Relaxed point defects in NaTaTe2 (P63/mmc)

Each is one defect in a periodic cell, named by the atoms that it adds and removes. Nearby atoms may have rearranged, and its site needn't be the most stable one. Unless it was free, the lattice is the bulk crystal's, which may come from another functional.

One interstitial Te atom (Na14Ta14Te29, charge -2), loosely relaxed in r2SCAN+rVV10:
57
Lattice="7.5564 6.544 0 -1.8891 9.816 0 0 0 16.0516" pbc="T T T"
Na -0.081 6.8 0.033
Na 5.933 9.738 0.03
Na 3.594 12.899 0.032
Na 3.779 6.545 0.063
Te -0.008 10.906 0.137
Te 5.657 5.432 2.423
Te 1.877 5.492 2.418
Te 3.835 8.74 2.418
Te 5.674 12.011 2.382
Te -0.044 2.221 2.478
Te 0.006 8.662 2.48
Te 1.936 12.032 2.479
Ta 0.004 0.005 4.177
Ta 1.887 3.294 4.181
Ta -0.016 6.508 4.214
Ta 3.787 6.565 4.163
Ta 1.908 9.815 4.175
Ta 5.662 9.877 4.212
Ta 3.832 13.096 4.209
Te 0.002 2.189 5.928
Te 1.911 5.465 5.927
Te 5.663 5.472 5.919
Te 0.005 8.722 5.926
Te 3.786 8.723 5.924
Te 1.898 12.003 5.919
Te 5.674 12.012 5.98
Na 1.89 3.288 8.031
Na 3.784 6.55 8.038
Na 7.547 6.537 8.043
Na 0.008 6.556 8.041
Na 1.905 9.813 8.025
Na 5.671 9.793 8.042
Na 3.758 13.095 8.043
Te 0.014 10.905 10.072
Te -0.029 4.369 10.165
Te 3.797 4.385 10.17
Te 1.874 7.601 10.152
Te 5.627 7.634 10.179
Te 3.809 10.905 10.166
Te 5.654 14.139 10.179
Ta 1.883 3.301 11.854
Ta 0.009 6.533 11.935
Ta 3.735 6.556 11.942
Ta 1.923 9.778 11.855
Ta 5.669 9.8 11.941
Ta 3.75 13.051 11.934
Ta 5.65 16.343 11.853
Te 0.004 10.901 13.339
Te 0.002 4.363 13.692
Te 3.766 4.362 13.694
Te 1.875 7.637 13.725
Te 5.661 7.613 13.698
Te 3.782 10.883 13.704
Te 5.645 14.164 13.676
Na 1.857 3.87 16.016
Na 7.05 6.21 15.993
Na 2.416 9.543 16.026

One interstitial Te atom (Na14Ta14Te29, charge -1, atomic moments summing to 0.6 μB), loosely relaxed in r2SCAN+rVV10:
57
Lattice="7.5564 6.544 0 -1.8891 9.816 0 0 0 16.0516" pbc="T T T"
Na -0.079 6.778 0.043
Na 5.906 9.76 0.038
Te 0.007 10.911 0.024
Na 3.615 12.908 0.035
Na 3.783 6.54 0.076
Te 5.647 5.423 2.42
Te 1.875 5.495 2.417
Te 3.832 8.727 2.417
Te 5.671 12.008 2.379
Te -0.052 2.221 2.457
Te 0.004 8.661 2.459
Te 1.945 12.032 2.459
Ta 0.004 0.005 4.159
Ta 1.89 3.285 4.161
Ta -0.016 6.521 4.199
Ta 3.785 6.557 4.164
Ta 1.903 9.818 4.158
Ta 5.662 9.865 4.198
Ta 3.823 13.091 4.199
Te 0.003 2.184 5.915
Te 1.901 5.452 5.913
Te 5.671 5.468 5.912
Te 0.003 8.729 5.914
Te 3.776 8.726 5.913
Te 1.893 12.001 5.91
Te 5.673 12.007 5.96
Na 1.89 3.282 8.038
Na 3.779 6.542 8.022
Na 7.55 6.541 8.047
Na 0.008 6.554 8.026
Na 1.897 9.815 8.037
Na 5.667 9.799 8.027
Na 3.768 13.09 8.031
Te 0.007 10.906 10.123
Te -0.037 4.373 10.172
Te 3.817 4.386 10.178
Te 1.878 7.584 10.169
Te 5.618 7.647 10.182
Te 3.812 10.914 10.18
Te 5.663 14.138 10.183
Ta 1.888 3.352 11.868
Ta 7.485 6.507 11.871
Ta 1.954 9.754 11.872
Ta -0.002 6.525 11.951
Ta 3.754 6.549 11.958
Ta 5.664 9.807 11.955
Ta 3.773 13.066 11.951
Te 0 10.909 13.318
Te 0.001 4.363 13.707
Te 3.778 4.362 13.709
Te 1.876 7.627 13.729
Te 5.658 7.625 13.718
Te 3.778 10.888 13.709
Te 5.654 14.171 13.699
Na 1.857 3.881 16.04
Na 7.053 6.217 16.034
Na 2.424 9.535 16.048

Na in place of one Ta atom (Na15Ta13Te28, charge -2), relaxed in r2SCAN+rVV10:
56
Lattice="7.5564 6.544 0 -1.8891 9.816 0 0 0 16.0516" pbc="T T T"
Na 1.864 3.254 0.003
Na 3.831 6.545 0.007
Na 5.732 9.879 0.03
Na 1.916 9.754 0.066
Na 3.686 13.09 0.069
Na 5.659 16.35 0.248
Te 1.891 5.482 2.082
Te 0.002 2.346 2.22
Te 0.13 8.632 2.234
Te 3.917 8.719 2.241
Te 5.666 12.113 2.218
Te 5.511 5.359 2.27
Te 1.779 11.912 2.278
Na 0 0.026 4.01
Ta 1.872 3.525 4.011
Ta 0.171 6.368 4.011
Ta 3.564 6.541 4.011
Ta 2.066 9.72 4.011
Ta 5.655 10.016 4.012
Ta 3.687 12.934 4.011
Te 1.779 11.911 5.745
Te 0.002 2.345 5.804
Te 5.512 5.361 5.751
Te 0.128 8.633 5.787
Te 3.917 8.719 5.781
Te 5.666 12.114 5.805
Te 1.892 5.481 5.941
Na 5.66 16.35 7.777
Na 1.864 3.252 8.019
Na 3.83 6.547 8.014
Na -0.001 6.595 8.042
Na 1.916 9.754 7.956
Na 5.733 9.879 7.993
Na 3.685 13.092 7.953
Te 0 4.375 10.292
Te 3.77 4.357 10.281
Te 1.903 7.642 10.286
Te 5.688 7.637 10.265
Te -0.007 10.888 10.257
Te 3.774 10.911 10.27
Te 5.646 14.19 10.262
Ta 1.882 3.241 12.037
Ta 3.798 6.544 12.036
Ta -0.018 6.566 12.037
Ta -1.887 9.811 12.038
Ta 1.877 9.825 12.037
Ta 5.659 9.81 12.036
Ta 3.772 13.087 12.037
Te -0.001 4.374 13.782
Te 3.771 4.358 13.792
Te 1.904 7.643 13.787
Te 5.687 7.638 13.808
Te -0.006 10.888 13.817
Te 3.775 10.91 13.803
Te 5.647 14.189 13.812
Na 0 6.595 16.032

Na in place of one Ta atom (Na15Ta13Te28, charge -4), relaxed in r2SCAN+rVV10:
56
Lattice="7.5564 6.544 0 -1.8891 9.816 0 0 0 16.0516" pbc="T T T"
Na 3.823 6.55 0.006
Na 1.929 9.731 0.07
Na 5.729 9.902 0.077
Na 3.683 13.098 0.07
Na 5.664 16.354 0.28
Te 1.887 5.472 2.066
Te 0.023 2.344 2.226
Te 5.501 5.369 2.242
Te 0.127 8.638 2.226
Te 3.916 8.713 2.25
Te 5.659 12.127 2.242
Te 1.796 11.906 2.261
Ta 1.927 3.533 4.012
Ta 0.198 6.389 4.011
Ta 3.534 6.516 4.011
Na 7.541 6.552 4.011
Ta 2.054 9.725 4.011
Ta 5.671 10 4.012
Ta 3.655 12.964 4.011
Te 0.023 2.344 5.796
Te 5.502 5.37 5.78
Te 0.126 8.638 5.794
Te 3.915 8.714 5.774
Te 1.796 11.905 5.762
Te 5.658 12.128 5.78
Te 1.887 5.473 5.957
Na 5.664 16.355 7.741
Na 5.73 9.9 7.945
Na 1.87 3.243 8.033
Na -0.012 6.601 8.042
Na 3.824 6.55 8.016
Na 1.927 9.731 7.952
Na 3.682 13.099 7.954
Te 5.712 7.65 10.202
Te 3.776 10.905 10.247
Te 5.633 14.205 10.247
Te -0.029 4.375 10.295
Te 3.756 4.362 10.304
Te 1.913 7.62 10.302
Te -0.005 10.865 10.253
Ta 1.842 3.207 12.038
Ta -0.061 6.573 12.037
Ta 3.898 6.593 12.037
Ta 7.525 6.566 12.038
Ta 1.908 9.823 12.036
Ta 5.637 9.772 12.037
Ta 3.789 13.074 12.036
Te -0.03 4.376 13.78
Te 3.757 4.361 13.77
Te 1.913 7.622 13.772
Te -0.003 10.864 13.821
Te 3.775 10.906 13.826
Te 5.633 14.205 13.827
Te 5.711 7.65 13.873
Na 1.872 3.241 16.04
Na -0.011 6.602 16.033

Na in place of one Ta atom (Na15Ta13Te28, charge -1, atomic moments summing to 0.6 μB), loosely relaxed in r2SCAN+rVV10:
56
Lattice="7.5564 6.544 0 -1.8891 9.816 0 0 0 16.0516" pbc="T T T"
Na 1.935 9.757 0.029
Na 5.714 9.885 0.01
Na 3.699 13.075 0.033
Na 7.549 6.542 0.195
Te 1.882 5.477 2.001
Te 0.002 2.356 2.221
Te 0.134 8.642 2.222
Te 5.511 5.363 2.252
Te 3.919 8.676 2.266
Te 1.764 11.915 2.299
Te 5.678 12.137 2.252
Na 0.002 0.022 4.011
Ta 1.857 3.591 4.012
Ta 0.27 6.405 4.011
Ta 3.517 6.419 4.012
Ta 2.03 9.686 4.011
Ta 5.684 10.007 4.011
Ta 3.656 12.994 4.011
Te 1.765 11.914 5.723
Te 0.001 2.355 5.801
Te 5.512 5.363 5.771
Te 0.135 8.642 5.8
Te 3.919 8.677 5.756
Te 5.677 12.137 5.771
Te 1.881 5.477 6.022
Na 7.55 6.542 7.828
Na 1.935 9.759 7.995
Na 5.713 9.886 8.011
Na 3.699 13.076 7.99
Na 1.857 3.231 8.072
Na 3.837 6.55 8.076
Na -0.019 6.606 8.096
Te -0.003 4.376 10.291
Te 3.77 4.354 10.284
Te 1.904 7.644 10.29
Te 5.692 7.643 10.267
Te -0.002 10.885 10.261
Te 3.777 10.91 10.273
Te 5.642 14.192 10.266
Ta 1.879 3.242 12.037
Ta 3.802 6.544 12.036
Ta -0.02 6.567 12.037
Ta -1.886 9.813 12.038
Ta 1.882 9.824 12.037
Ta 5.661 9.812 12.036
Ta 3.771 13.085 12.038
Te -0.004 4.376 13.782
Te 3.77 4.355 13.79
Te 1.904 7.644 13.783
Te 5.691 7.643 13.806
Te -0.001 10.885 13.814
Te 3.778 10.909 13.801
Te 5.643 14.191 13.808
Na 1.856 3.231 16.001
Na 3.837 6.549 15.997
Na -0.018 6.604 15.979

Na in place of one Ta atom (Na15Ta13Te28, charge -3, atomic moments summing to 0.6 μB), relaxed in r2SCAN+rVV10:
56
Lattice="7.5564 6.544 0 -1.8891 9.816 0 0 0 16.0516" pbc="T T T"
Na 1.947 9.745 0.098
Na 5.719 9.913 0.097
Na 3.687 13.074 0.104
Na 5.661 16.353 0.277
Te 1.89 5.473 1.949
Te 0.024 2.341 2.235
Te 5.495 5.371 2.235
Te 0.137 8.635 2.221
Te 3.927 8.685 2.267
Te 1.763 11.909 2.277
Te 5.68 12.149 2.263
Ta 1.885 3.65 4.011
Ta 0.347 6.375 4.01
Ta 3.444 6.409 4.011
Ta 2.05 9.705 4.011
Ta 5.695 10.007 4.011
Ta 3.621 12.977 4.01
Na 5.655 16.345 4.01
Te 1.764 11.91 5.744
Te 0.024 2.34 5.787
Te 5.497 5.37 5.786
Te 0.136 8.635 5.801
Te 3.926 8.685 5.757
Te 5.681 12.151 5.757
Te 1.89 5.474 6.074
Na 7.549 6.537 7.747
Na 1.947 9.748 7.925
Na 5.721 9.916 7.926
Na 3.688 13.074 7.916
Na 1.872 3.215 8.028
Na -0.043 6.6 8.045
Na 3.85 6.568 8.03
Te -0.01 4.375 10.29
Te 3.77 4.354 10.285
Te 1.899 7.644 10.286
Te 5.689 7.646 10.263
Te -0.012 10.882 10.257
Te 3.773 10.912 10.263
Te 5.644 14.195 10.262
Ta 1.874 3.239 12.037
Ta 3.797 6.544 12.037
Ta 7.553 6.541 12.038
Ta -0.021 6.566 12.037
Ta 1.879 9.826 12.036
Ta 5.652 9.813 12.037
Ta 3.772 13.084 12.038
Te -0.011 4.375 13.784
Te 3.769 4.355 13.79
Te 1.9 7.644 13.787
Te 5.689 7.645 13.812
Te -0.01 10.882 13.818
Te 3.771 10.912 13.811
Te 5.644 14.194 13.814
Na 1.872 3.214 16.045
Na -0.043 6.597 16.03
Na 3.849 6.569 16.045

Na in place of one Te atom (Na15Ta14Te27, charge -1, atomic moments summing to 1 μB), relaxed in r2SCAN+rVV10:
56
Lattice="7.5564 6.544 0 -1.8891 9.816 0 0 0 16.0516" pbc="T T T"
Na 0.001 6.554 0.03
Na 3.788 6.588 0.05
Na 1.881 9.835 0.076
Na 3.757 13.066 0.089
Na 0.109 1.993 1.857
Te 1.851 5.459 2.269
Te 5.715 5.517 2.272
Te -0.055 8.792 2.275
Te 3.899 8.773 2.285
Te 1.733 12.042 2.295
Te 5.713 11.957 2.267
Ta -0.001 6.581 4.04
Ta 3.797 6.566 4.026
Ta 1.872 9.824 4.015
Ta 3.776 13.108 4.009
Ta 1.701 3.327 4.107
Ta 5.867 9.824 4.082
Ta 7.545 6.546 4.159
Te 1.851 12.021 5.747
Te 5.632 5.419 5.822
Te 1.898 5.491 5.806
Te 0.038 8.722 5.839
Te 3.822 8.771 5.754
Te 5.66 12.003 5.79
Te 0.002 2.141 5.922
Na 1.9 3.28 8.024
Na -0.008 6.54 8.028
Na 3.783 6.579 8.015
Na 1.912 9.842 7.994
Na 5.661 9.817 8.036
Na 3.755 13.059 8.018
Na 5.667 16.326 8.045
Te 1.886 7.639 10.248
Te 0.004 4.352 10.267
Te 3.774 4.36 10.266
Te 5.673 7.631 10.274
Te 0.003 10.908 10.265
Te 3.78 10.892 10.264
Te 5.659 14.17 10.266
Ta 1.886 3.261 12.039
Ta 0.009 6.54 12.009
Ta 3.76 6.546 12.012
Ta -1.88 9.81 12.035
Ta 1.884 9.802 12.016
Ta 5.67 9.813 12.038
Ta 3.764 13.067 12.018
Te 0.001 4.38 13.785
Te 3.799 4.38 13.783
Te 1.886 7.637 13.795
Te 5.654 7.624 13.781
Te 0.016 10.892 13.795
Te 3.756 10.907 13.788
Te 5.665 14.136 13.768
Na 1.951 3.368 15.939
Na 5.645 16.2 15.893
Na 5.624 9.865 15.961

Na in place of one Te atom (Na15Ta14Te27, charge -3), relaxed in r2SCAN+rVV10:
56
Lattice="7.5564 6.544 0 -1.8891 9.816 0 0 0 16.0516" pbc="T T T"
Na 0.002 6.561 0.032
Na 3.816 6.619 0.07
Na 1.883 9.841 0.133
Na 3.737 13.069 0.102
Na 0.061 1.908 1.823
Te 5.714 11.997 2.244
Te 1.872 5.5 2.265
Te 5.738 5.53 2.279
Te -0.073 8.786 2.278
Te 3.952 8.797 2.306
Te 1.707 12.052 2.322
Ta -0.006 6.582 4.046
Ta 3.832 6.562 4.039
Ta 1.841 9.786 4.026
Ta 3.787 13.124 4.013
Ta 1.542 3.357 4.069
Ta 6.042 9.887 4.051
Ta 0.009 0.024 4.183
Te 3.873 8.805 5.718
Te 1.808 12.037 5.705
Te 5.654 5.412 5.829
Te 1.91 5.492 5.797
Te 5.658 12.008 5.797
Te 0.025 8.701 5.856
Te 0.004 2.114 5.997
Na 1.934 9.852 7.931
Na 1.92 3.301 7.996
Na -0.022 6.528 8.019
Na 3.794 6.608 7.988
Na 5.658 9.814 8.028
Na 3.732 13.038 8.001
Na 5.668 16.295 8.057
Te 0.004 4.342 10.244
Te 1.867 7.649 10.238
Te 0.008 10.913 10.226
Te 3.76 4.355 10.268
Te 5.677 7.623 10.278
Te 3.779 10.865 10.254
Te 5.642 14.158 10.275
Ta 1.859 3.237 12.041
Ta 0.009 6.519 12.005
Ta 3.728 6.545 12.002
Ta -1.832 9.831 12.03
Ta 1.863 9.823 12.012
Ta 5.698 9.82 12.038
Ta 3.74 13.021 12.017
Te -0.002 4.368 13.809
Te 3.777 4.378 13.781
Te 1.871 7.644 13.799
Te 5.662 7.613 13.77
Te 0.008 10.894 13.829
Te 3.756 10.88 13.807
Te 5.647 14.125 13.755
Na 5.654 16.178 15.891
Na 1.932 3.367 15.998
Na 5.656 9.861 15.983

Na in place of one Te atom (Na15Ta14Te27, charge -2, atomic moments summing to 0.5 μB), loosely relaxed in r2SCAN+rVV10:
56
Lattice="7.5564 6.544 0 -1.8891 9.816 0 0 0 16.0516" pbc="T T T"
Na -0.025 6.539 0.05
Na 3.8 6.607 0.055
Na 1.851 9.836 0.111
Na 3.76 13.06 0.118
Na 0.25 2.036 1.808
Te 1.858 5.47 2.251
Te 5.699 5.52 2.258
Te -0.109 8.778 2.279
Te 3.877 8.765 2.294
Te 5.71 11.934 2.287
Te 1.709 12.049 2.319
Ta 3.796 6.546 4.028
Ta 0.029 6.566 4.045
Ta 5.991 9.712 4.026
Ta 1.81 9.8 4.021
Ta 3.758 13.132 4.006
Ta 1.652 3.395 4.133
Ta 7.484 6.629 4.137
Te 3.834 8.784 5.712
Te 1.83 12.025 5.729
Te 5.659 11.955 5.744
Te 5.646 5.425 5.818
Te 1.913 5.521 5.843
Te -0.027 8.715 5.823
Te 0.032 2.142 6.002
Na 1.895 9.83 7.944
Na 1.928 3.304 8.032
Na -0.038 6.531 8
Na 3.809 6.606 8.004
Na 5.649 9.819 8.026
Na 3.766 13.048 7.984
Na 5.666 16.306 8.063
Te 1.878 7.641 10.244
Te 0.004 4.35 10.26
Te 3.784 4.362 10.269
Te 5.677 7.636 10.278
Te 0.008 10.909 10.258
Te 3.777 10.885 10.257
Te 5.656 14.158 10.269
Ta 1.881 3.261 12.041
Ta 0.007 6.532 12.012
Ta 3.754 6.552 12.013
Ta -1.867 9.811 12.034
Ta 1.884 9.805 12.018
Ta 5.675 9.825 12.04
Ta 3.769 13.048 12.022
Te -0.002 4.375 13.799
Te 3.805 4.384 13.776
Te 1.879 7.635 13.801
Te 5.664 7.629 13.778
Te 0.014 10.894 13.804
Te 3.756 10.897 13.809
Te 5.661 14.135 13.772
Na 1.996 3.393 15.926
Na 5.627 16.209 15.916
Na 5.644 9.833 16.008

Ta in place of one Na atom (Na13Ta15Te28, charge +2, atomic moments summing to 1.3 μB), loosely relaxed in r2SCAN+rVV10:
56
Lattice="7.5564 6.544 0 -1.8891 9.816 0 0 0 16.0516" pbc="T T T"
Na 1.888 3.292 0.002
Na 0.024 6.536 0
Na 3.759 6.533 0.003
Te -0.002 2.151 2.098
Te 5.702 5.475 2.096
Te -0.026 8.747 2.093
Te 1.892 5.451 2.19
Te 3.759 8.73 2.171
Te 1.909 12.01 2.166
Te 5.674 11.983 2.169
Ta 0.007 0.007 3.894
Ta 1.895 3.242 3.91
Ta -0.017 6.572 3.908
Ta 3.814 6.555 3.911
Ta 1.859 9.838 3.909
Ta 5.671 9.795 3.913
Ta 3.807 13.118 3.91
Te 0.001 2.172 5.675
Te 1.891 5.453 5.658
Te 5.685 5.466 5.68
Te -0.011 8.735 5.676
Te 3.761 8.73 5.674
Te 1.904 12.01 5.681
Te 5.672 11.989 5.675
Na 0.001 0.001 8.019
Na 1.879 3.273 8.01
Na 3.785 6.536 8.009
Na 0.008 6.555 8.013
Na 1.883 9.828 8.029
Na 5.661 9.806 8.025
Na 3.793 13.09 8.028
Te -0.001 4.375 10.363
Te 3.769 4.353 10.358
Te 1.911 7.633 10.365
Te 5.682 7.628 10.362
Te -0.014 10.899 10.359
Te 3.783 10.912 10.38
Te 5.67 14.191 10.363
Ta 1.865 3.246 12.128
Ta 3.813 6.524 12.129
Ta 7.554 6.541 12.144
Ta 0.001 6.569 12.125
Ta 1.858 9.809 12.127
Ta 5.689 9.79 12.132
Ta 3.777 13.121 12.13
Te -0.002 4.381 13.869
Te 3.763 4.353 13.873
Te 1.914 7.633 13.867
Te 5.698 7.614 13.946
Te -0.03 10.89 13.942
Te 3.78 10.911 13.851
Te 5.675 14.213 13.941
Ta 0.003 0.002 16.045
Na 1.911 9.827 16.035
Na 5.649 9.826 16.037
Na 3.783 13.072 16.035

Ta in place of one Na atom (Na13Ta15Te28, charge +4), relaxed in r2SCAN+rVV10:
56
Lattice="7.5564 6.544 0 -1.8891 9.816 0 0 0 16.0516" pbc="T T T"
Na 1.895 3.3 0.003
Te 5.733 5.504 2.033
Te -0.06 8.76 2.029
Te 0.005 2.109 2.066
Te 1.89 5.456 2.173
Te 3.752 8.719 2.161
Te 1.922 12.001 2.167
Te 5.674 11.983 2.184
Ta 1.896 3.237 3.887
Ta 3.822 6.54 3.896
Ta -0.001 6.621 3.886
Ta -1.881 9.8 3.891
Ta 1.829 9.798 3.895
Ta 5.685 9.754 3.888
Ta 3.804 13.182 3.891
Te 1.888 5.452 5.643
Te 5.674 11.985 5.631
Te 0.008 2.163 5.661
Te 5.682 5.481 5.69
Te -0.023 8.734 5.688
Te 3.753 8.725 5.658
Te 1.914 12.003 5.653
Na 1.879 3.276 8.014
Na 0.003 6.542 8.021
Na 3.776 6.534 8.015
Na -1.887 9.815 8.021
Na 1.893 9.828 8.022
Na 5.667 9.823 8.014
Na 3.792 13.086 8.025
Te 5.694 7.629 10.349
Te -0.01 10.884 10.35
Te -0.005 4.378 10.407
Te 3.758 4.361 10.386
Te 1.919 7.638 10.382
Te 3.785 10.911 10.393
Te 5.662 14.197 10.381
Ta -0.003 0.021 12.148
Ta 1.867 3.184 12.147
Ta 3.844 6.566 12.144
Ta 1.851 9.825 12.143
Ta -0.012 6.608 12.152
Ta 5.673 9.74 12.153
Ta 3.773 13.124 12.152
Te -0.002 4.378 13.856
Te 3.751 4.362 13.872
Te 1.919 7.645 13.876
Te 3.783 10.909 13.866
Te 5.732 7.601 14.012
Te -0.059 10.864 14.005
Te 5.666 14.254 13.97
Na 0.018 6.514 16.041
Na 3.737 6.533 16.048
Ta -1.885 9.818 16.044
Na 1.933 9.829 16.041
Na 5.651 9.849 16.049
Na 3.779 13.068 16.036

Ta in place of one Na atom (Na13Ta15Te28, charge -2), relaxed in r2SCAN+rVV10:
56
Lattice="7.5564 6.544 0 -1.8891 9.816 0 0 0 16.0516" pbc="T T T"
Na 3.84 6.524 0.013
Na -0.009 6.6 0.008
Te -0.003 2.161 2.095
Te 5.738 5.487 2.107
Te -0.025 8.76 2.086
Te 1.916 5.461 2.241
Te 3.758 8.761 2.192
Te 1.918 12.035 2.215
Te 5.695 11.979 2.206
Ta -0.009 6.612 3.949
Ta -1.858 9.837 3.921
Ta 1.871 3.229 3.958
Ta 3.858 6.603 3.951
Ta 1.844 9.843 3.954
Ta 5.682 9.778 3.958
Ta 3.849 13.128 3.957
Te 0.001 2.166 5.739
Te 1.916 5.467 5.689
Te 5.711 5.478 5.716
Te -0.007 8.757 5.738
Te 3.761 8.759 5.733
Te 1.916 12.029 5.718
Te 5.705 11.988 5.722
Na 1.877 3.283 8.01
Na 0.03 6.545 8.003
Na 3.784 6.527 8
Na -1.887 9.816 8.02
Na 1.885 9.834 8.04
Na 5.643 9.82 8.036
Na 3.795 13.082 8.026
Te 3.756 4.332 10.321
Te -0.03 4.376 10.317
Te 1.909 7.603 10.306
Te 5.678 7.605 10.299
Te -0.04 10.887 10.323
Te 3.756 10.899 10.348
Te 5.671 14.196 10.301
Ta 1.824 3.234 12.084
Ta 3.826 6.519 12.082
Ta 7.528 6.527 12.118
Ta -0.01 6.586 12.082
Ta 1.816 9.76 12.085
Ta 5.681 9.751 12.087
Ta 3.802 13.134 12.082
Te 3.755 4.33 13.824
Te -0.023 4.384 13.831
Te 1.915 7.605 13.846
Te 3.756 10.9 13.796
Te -0.064 10.872 13.93
Te 5.676 14.206 13.945
Te 5.692 7.603 13.95
Ta 0.001 0.005 16.045
Na 1.838 3.236 16.048
Na 1.83 9.841 16.027
Na 5.682 9.762 16.031
Na 3.834 13.126 16.039

Ta in place of one Na atom (Na13Ta15Te28, charge +1, atomic moments summing to 1.9 μB), relaxed in r2SCAN+rVV10:
56
Lattice="7.5564 6.544 0 -1.8891 9.816 0 0 0 16.0516" pbc="T T T"
Na 1.88 3.28 0.003
Na 3.779 6.532 0.002
Na 0.013 6.55 0.002
Te 0 2.161 2.119
Te 5.701 5.471 2.117
Te -0.017 8.747 2.117
Te 1.895 5.456 2.205
Te 3.757 8.735 2.182
Te 1.913 12.018 2.185
Te 5.674 11.979 2.185
Ta 0.008 0.006 3.924
Ta 1.901 3.25 3.934
Ta -0.019 6.569 3.931
Ta 3.817 6.566 3.931
Ta 1.869 9.845 3.933
Ta 5.665 9.793 3.935
Ta 3.816 13.112 3.936
Te 0.003 2.174 5.696
Te 1.897 5.459 5.682
Te 5.684 5.466 5.701
Te -0.006 8.736 5.697
Te 3.763 8.732 5.701
Te 1.905 12.014 5.705
Te 5.677 11.986 5.701
Na 0.001 0.001 8.02
Na 1.879 3.276 8.009
Na 3.783 6.537 8.011
Na 0.011 6.554 8.012
Na 1.885 9.828 8.029
Na 5.66 9.806 8.027
Na 3.793 13.087 8.03
Te -0.005 4.376 10.337
Te 3.766 4.35 10.335
Te 1.908 7.632 10.339
Te 5.678 7.626 10.342
Te -0.014 10.899 10.338
Te 5.671 14.189 10.342
Te 3.777 10.906 10.357
Ta 1.855 3.251 12.104
Ta 3.804 6.52 12.107
Ta 7.553 6.54 12.114
Ta 0.006 6.569 12.104
Ta 1.855 9.8 12.108
Ta 5.691 9.794 12.108
Ta 3.772 13.116 12.105
Te 3.779 10.908 13.831
Te 3.758 4.346 13.854
Te -0.002 4.383 13.854
Te 1.913 7.629 13.855
Te 5.692 7.616 13.922
Te -0.031 10.891 13.921
Te 5.673 14.203 13.92
Ta 0.002 0.001 16.046
Na 1.893 9.832 16.033
Na 5.658 9.812 16.034
Na 3.792 13.083 16.033

Ta in place of one Na atom (Na13Ta15Te28, charge -1, atomic moments summing to 0.6 μB), relaxed in r2SCAN+rVV10:
56
Lattice="7.5564 6.544 0 -1.8891 9.816 0 0 0 16.0516" pbc="T T T"
Na 1.844 3.239 0.002
Na 3.834 6.526 0.004
Na -0.007 6.603 0
Te -0.002 2.144 2.109
Te 5.733 5.492 2.106
Te -0.037 8.764 2.1
Te 1.907 5.464 2.211
Te 3.759 8.745 2.188
Te 1.919 12.032 2.194
Te 5.689 11.987 2.192
Ta 1.892 3.246 3.938
Ta -0.01 6.595 3.935
Ta 3.84 6.572 3.936
Ta -1.869 9.829 3.935
Ta 5.68 9.796 3.939
Ta 1.857 9.851 3.937
Ta 3.831 13.128 3.94
Te 0.005 2.181 5.713
Te 1.906 5.467 5.683
Te 5.696 5.471 5.713
Te 0.002 8.746 5.718
Te 3.767 8.743 5.708
Te 1.914 12.025 5.709
Te 5.692 11.994 5.709
Na 0.002 0.001 8.02
Na 1.882 3.283 8.006
Na 0.023 6.546 8.01
Na 3.78 6.535 8.007
Na 1.891 9.828 8.033
Na 5.65 9.818 8.028
Na 3.793 13.082 8.031
Te 3.758 4.338 10.33
Te -0.019 4.369 10.329
Te 1.904 7.62 10.332
Te 5.671 7.618 10.321
Te -0.024 10.893 10.326
Te 5.667 14.182 10.325
Te 3.766 10.896 10.355
Ta 1.841 3.236 12.098
Ta 3.817 6.513 12.102
Ta 7.541 6.533 12.104
Ta -0.009 6.567 12.099
Ta 1.831 9.792 12.104
Ta 5.682 9.769 12.104
Ta 3.78 13.117 12.099
Te 3.753 4.332 13.844
Te -0.018 4.378 13.847
Te 1.913 7.617 13.849
Te 3.765 10.9 13.826
Te 5.712 7.599 13.939
Te -0.064 10.873 13.933
Te 5.672 14.218 13.929
Ta -1.886 9.816 16.046
Na 1.835 9.837 16.034
Na 5.679 9.762 16.039
Na 3.825 13.124 16.036

Ta in place of one Te atom (Na14Ta15Te27, charge -1, atomic moments summing to 1.1 μB), relaxed in r2SCAN+rVV10:
56
Lattice="7.5564 6.544 0 -1.8891 9.816 0 0 0 16.0516" pbc="T T T"
Na 3.749 6.562 0.003
Na 3.759 13.085 0.033
Na 5.858 9.728 0.17
Te 1.793 5.463 2.189
Te 5.615 5.489 2.236
Te 3.802 8.709 2.237
Te -0.064 8.83 2.181
Te 1.766 12.002 2.247
Te 5.667 12.047 2.228
Ta 0.445 1.936 2.681
Ta 5.831 9.796 3.867
Ta 3.671 6.5 3.994
Ta 0.016 6.67 3.99
Ta 1.833 9.794 3.992
Ta 3.704 13.12 3.996
Ta 5.617 16.116 4.137
Ta 2.033 3.477 4.152
Te 0.077 2.127 5.684
Te 3.854 8.743 5.66
Te 5.682 12.005 5.693
Te 5.516 5.42 5.848
Te 1.93 11.941 5.81
Te 1.812 5.596 5.903
Te 0.044 8.725 5.87
Na 5.718 9.811 7.921
Na 1.881 3.268 7.961
Na 3.747 6.609 8.041
Na 7.519 6.568 7.98
Na 1.952 9.79 8.022
Na 3.8 13.053 8.01
Na -0.078 6.554 8.065
Te -0.005 4.358 10.259
Te 3.768 4.356 10.26
Te 1.874 7.643 10.274
Te 5.66 7.648 10.262
Te 0.004 10.908 10.254
Te 3.797 10.904 10.259
Te 5.642 14.19 10.269
Ta 1.878 3.267 12.026
Ta -0.023 6.539 12.023
Ta 3.77 6.54 12.022
Ta 7.547 6.558 12.023
Ta 1.898 9.826 12.023
Ta 5.667 9.816 12.03
Ta 3.76 13.076 12.029
Te -0.011 4.369 13.79
Te 3.771 4.365 13.79
Te 1.877 7.64 13.776
Te 5.652 7.645 13.787
Te 0.01 10.903 13.777
Te 3.795 10.903 13.804
Te 5.647 14.191 13.782
Na 1.843 3.262 15.996
Na -0.042 6.577 16.03
Na 7.504 6.604 16.007
Na 1.894 9.833 16.049
